Relaxed crystal structures

Ga5Ge2 (P4/mmm), relaxed in r2SCAN:
{"group": "P4/mmm", "cell": {"a": 2.698, "c": 18.102}, "sites": [["Ga", "1a", 0, 0, 0], ["Ga", "2h", 0.5, 0.5, 0.1306], ["Ga", "2h", 0.5, 0.5, 0.2796], ["Ge", "2h", 0.5, 0.5, 0.427]]}

Ga5Ge2 (Cmmm), relaxed in r2SCAN:
{"group": "Cmmm", "cell": {"a": 4.012, "b": 35.024, "c": 3.906}, "sites": [["Ga", "2a", 0, 0, 0], ["Ga", "2c", 0.5, 0, 0.5], ["Ga", "4i", 0, 0.4281, 0], ["Ga", "4j", 0, 0.0614, 0.5], ["Ga", "4i", 0, 0.124, 0], ["Ga", "4j", 0, 0.3597, 0.5], ["Ge", "4j", 0, 0.186, 0.5], ["Ge", "4i", 0, 0.2296, 0]]}

Ga5Ge2 (Cmce), relaxed in r2SCAN:
{"group": "Cmce", "cell": {"a": 4.194, "b": 54.914, "c": 4.956}, "sites": [["Ge", "8f", 0, 0.0192, 0.1237], ["Ge", "8f", 0, 0.0578, 0.8823], ["Ga", "8f", 0, 0.0985, 0.0942], ["Ga", "8f", 0, 0.1246, 0.5859], ["Ga", "8f", 0, 0.1677, 0.4207], ["Ga", "8f", 0, 0.1937, 0.9211], ["Ga", "8f", 0, 0.237, 0.0791]]}

Ga5Ge2 (Cmce), relaxed in r2SCAN:
{"group": "Cmce", "cell": {"a": 4.22, "b": 54.97, "c": 4.895}, "sites": [["Ga", "8f", 0, 0.0214, 0.0871], ["Ga", "8f", 0, 0.0473, 0.5949], ["Ge", "8f", 0, 0.0881, 0.3831], ["Ge", "8f", 0, 0.1272, 0.6165], ["Ga", "8f", 0, 0.168, 0.4057], ["Ga", "8f", 0, 0.194, 0.9135], ["Ga", "8f", 0, 0.237, 0.0779]]}

Ga5Ge2 (C2/m), relaxed in r2SCAN:
{"group": "C2/m", "cell": {"a": 14.095, "b": 8.23, "c": 7.196, "beta": 129.65}, "sites": [["Ge", "4i", 0.0076, 0, 0.3393], ["Ga", "8j", 0.1724, 0.1602, 0.3465], ["Ga", "4i", 0.2073, 0, 0.0916], ["Ga", "8j", 0.942, 0.2623, 0.0874], ["Ge", "4i", 0.4247, 0, 0.2681]]}

Ga6Ge (R-3m), no spin, relaxed in r2SCAN:
{"group": "R-3m", "cell": {"a": 8.299, "c": 16.138}, "sites": [["Ga", "18h", 0.1049, 0.8951, 0.3835], ["Ga", "18h", 0.1573, 0.8427, 0.1354], ["Ge", "6c", 0, 0, 0.0779]]}

Ga5Ge2 (P21/c), relaxed in r2SCAN:
{"group": "P2_1/c", "cell": {"a": 7.325, "b": 8.151, "c": 14.215, "beta": 130.96}, "sites": [["Ga", "4e", 0.3474, -0.0059, 0.0076], ["Ge", "4e", 0.3402, 0.1589, 0.1649], ["Ga", "4e", 0.3446, 0.8354, 0.1679], ["Ga", "4e", 0.0877, 0.0012, 0.2036], ["Ga", "4e", 0.0864, 0.2617, 0.9397], ["Ga", "4e", 0.0932, 0.7343, 0.9441], ["Ge", "4e", 0.2679, 0.0029, 0.4214]]}

Ga5Ge2 (Pbca), relaxed in r2SCAN:
{"group": "Pbca", "cell": {"a": 8.283, "b": 14.286, "c": 11.231}, "sites": [["Ge", "8c", 0.1547, 0.9479, 0.1664], ["Ga", "8c", 0.8437, 0.9476, 0.169], ["Ga", "8c", 0.2546, 0.0891, 0.0392], ["Ga", "8c", 0.7477, 0.0884, 0.0441], ["Ga", "8c", 0.0003, 0.1138, 0.1744], ["Ga", "8c", 0.0028, 0.1798, 0.957], ["Ge", "8c", 0.5, 0.1599, 0.1139]]}

Ga5Ge2 (Pnma), no spin, relaxed in r2SCAN:
{"group": "Pnma", "cell": {"a": 8.176, "b": 14.58, "c": 11.415}, "sites": [["Ge", "8d", 0.1607, 0.9447, 0.1634], ["Ga", "8d", 0.8379, 0.9431, 0.166], ["Ga", "8d", 0.2622, 0.0873, 0.0425], ["Ga", "8d", 0.7391, 0.0844, 0.0476], ["Ga", "8d", 0.0001, 0.1011, 0.1746], ["Ga", "8d", 0.001, 0.1692, 0.9647], ["Ge", "8d", 0.5007, 0.1644, 0.1254]]}

Ga5Ge2 (C2/m), relaxed in r2SCAN:
{"group": "I2/m", "cell": {"a": 8.461, "b": 12.846, "c": 6.333, "beta": 88.6}, "sites": [["Ge", "4i", 0.152, 0, 0.2973], ["Ga", "4i", 0.8388, 0, 0.3174], ["Ga", "8j", 0.2601, 0.1088, -0.0145], ["Ga", "8j", -0.0015, 0.1713, 0.1991], ["Ge", "4h", 0, 0.2894, 0.5]]}

Ga5Ge2 (Aea2), relaxed in r2SCAN:
{"group": "Aea2", "cell": {"a": 11.233, "b": 14.289, "c": 8.285}, "sites": [["Ge", "8b", 0.1671, 0.9475, 0.1547], ["Ga", "8b", 0.168, 0.9483, 0.8434], ["Ga", "8b", 0.0429, 0.0901, 0.2523], ["Ga", "8b", 0.0407, 0.0875, 0.7456], ["Ga", "8b", 0.1745, 0.1136, -0.0037], ["Ga", "8b", 0.9567, 0.1795, -0.0048], ["Ge", "8b", 0.114, 0.16, 0.5018]]}

Ga5Ge2 (C2), relaxed in r2SCAN:
{"group": "C2", "cell": {"a": 14.222, "b": 8.153, "c": 7.327, "beta": 130.96}, "sites": [["Ga", "4c", 0.0074, 0.9958, 0.3471], ["Ge", "4c", 0.1657, 0.16, 0.3397], ["Ga", "4c", 0.1667, 0.836, 0.3447], ["Ga", "4c", 0.2038, -0.004, 0.0887], ["Ga", "4c", 0.9411, 0.2618, 0.0925], ["Ga", "4c", 0.9422, 0.735, 0.0872], ["Ge", "4c", 0.4213, 0.0017, 0.2679]]}

Ga5Ge2 (R3m), relaxed in r2SCAN:
{"group": "R3m", "cell": {"a": 8.175, "c": 16.738}, "sites": [["Ga", "9b", 0.8936, 0.1064, 0.1156], ["Ga", "9b", 0.1058, 0.8942, 0.8816], ["Ge", "9b", 0.1719, 0.8281, 0.0275], ["Ga", "9b", 0.8256, 0.1744, 0.9681], ["Ga", "3a", 0, 0, 0.4241], ["Ge", "3a", 0, 0, 0.5781]]}

Ga5Ge2 (Aem2), no spin, relaxed in r2SCAN:
{"group": "Aem2", "cell": {"a": 11.389, "b": 8.294, "c": 14.18}, "sites": [["Ga", "8d", 0.9205, 0.4046, 0.948], ["Ga", "8d", 0.5771, 0.4032, 0.0592], ["Ge", "8d", 0.7892, 0.4988, 0.0893], ["Ga", "8d", 0.7048, 0.5017, 0.916], ["Ga", "4c", 0.9253, 0.25, 0.1147], ["Ga", "4c", 0.571, 0.25, 0.8951], ["Ga", "4c", 0.7049, 0.25, 0.1815], ["Ge", "4c", 0.79, 0.25, 0.8271], ["Ga", "4c", 0.8663, 0.75, 0.163], ["Ge", "4c", 0.637, 0.75, 0.8432]]}

Ga5Ge2 (Cmc21), relaxed in r2SCAN:
{"group": "Cmc2_1", "cell": {"a": 8.196, "b": 12.112, "c": 13.011}, "sites": [["Ga", "8b", 0.1559, 0.0337, 0], ["Ga", "8b", 0.1616, 0.6873, -0.0002], ["Ga", "4a", 0, 0.9642, 0.1648], ["Ga", "4a", 0, 0.7455, 0.1621], ["Ge", "8b", 0.2564, 0.8615, 0.1009], ["Ga", "4a", 0, 0.4043, 0.2111], ["Ga", "4a", 0, 0.9654, 0.8371], ["Ge", "4a", 0, 0.75, 0.8396], ["Ga", "8b", 0.2608, 0.8641, 0.8977], ["Ge", "4a", 0, 0.4001, 0.7914]]}

Ga5Ge2 (Cm), relaxed in r2SCAN:
{"group": "Cm", "cell": {"a": 14.212, "b": 8.189, "c": 7.242, "beta": 129.96}, "sites": [["Ga", "2a", 0.0103, 0, 0.35], ["Ga", "4b", 0.1718, 0.1573, 0.3501], ["Ge", "2a", 0.9901, 0, 0.6589], ["Ga", "4b", 0.8277, 0.1592, 0.6518], ["Ga", "2a", 0.2063, 0, 0.0895], ["Ge", "4b", 0.9452, 0.2582, 0.0907], ["Ga", "2a", 0.794, 0, 0.9145], ["Ga", "4b", 0.0614, 0.2611, 0.9156], ["Ga", "2a", 0.4223, 0, 0.27], ["Ge", "2a", 0.5764, 0, 0.7323]]}

Ga5Ge2 (Pnma), relaxed in r2SCAN:
{"group": "Pnma", "cell": {"a": 14.561, "b": 8.151, "c": 11.521}, "sites": [["Ga", "8d", 0.6856, 0.4105, 0.9186], ["Ga", "8d", 0.8124, 0.4102, 0.5836], ["Ge", "8d", 0.83, 0.508, 0.7966], ["Ga", "8d", 0.6633, 0.5128, 0.7063], ["Ga", "4c", 0.8425, 0.25, 0.9296], ["Ge", "4c", 0.6564, 0.25, 0.5783], ["Ga", "4c", 0.9179, 0.25, 0.7213], ["Ga", "4c", 0.58, 0.25, 0.7835], ["Ga", "4c", 0.9139, 0.75, 0.879], ["Ge", "4c", 0.585, 0.75, 0.622]]}

Ga5Ge2 (C2/m), relaxed in r2SCAN:
{"group": "C2/m", "cell": {"a": 14.307, "b": 8.177, "c": 7.295, "beta": 130.08}, "sites": [["Ga", "4i", 0.0121, 0, 0.3517], ["Ga", "8j", 0.1724, 0.1566, 0.3513], ["Ga", "4i", 0.2056, 0, 0.0823], ["Ge", "8j", 0.9433, 0.2563, 0.0888], ["Ga", "4i", 0.4235, 0, 0.272]]}

Ga5Ge2 (C2/m), relaxed in r2SCAN:
{"group": "C2/m", "cell": {"a": 39.532, "b": 4.113, "c": 7.182, "beta": 90.68}, "sites": [["Ga", "4i", 0.004, 0, 0.1801], ["Ga", "4i", 0.089, 0, 0.2707], ["Ga", "4i", 0.1581, 0, 0.1357], ["Ga", "4i", 0.1806, 0, 0.7846], ["Ga", "4i", 0.2195, 0, 0.2343], ["Ga", "4i", 0.2408, 0, 0.8875], ["Ga", "4i", 0.2691, 0, 0.5394], ["Ga", "4i", 0.3597, 0, 0.0875], ["Ga", "4i", 0.3679, 0, 0.686], ["Ga", "4i", 0.4269, 0, 0.5263], ["Ge", "4i", 0.0584, 0, 0.9598], ["Ge", "4i", 0.3279, 0, 0.4189], ["Ge", "4i", 0.4194, 0, 0.1899], ["Ge", "4i", 0.4848, 0, 0.6474]]}
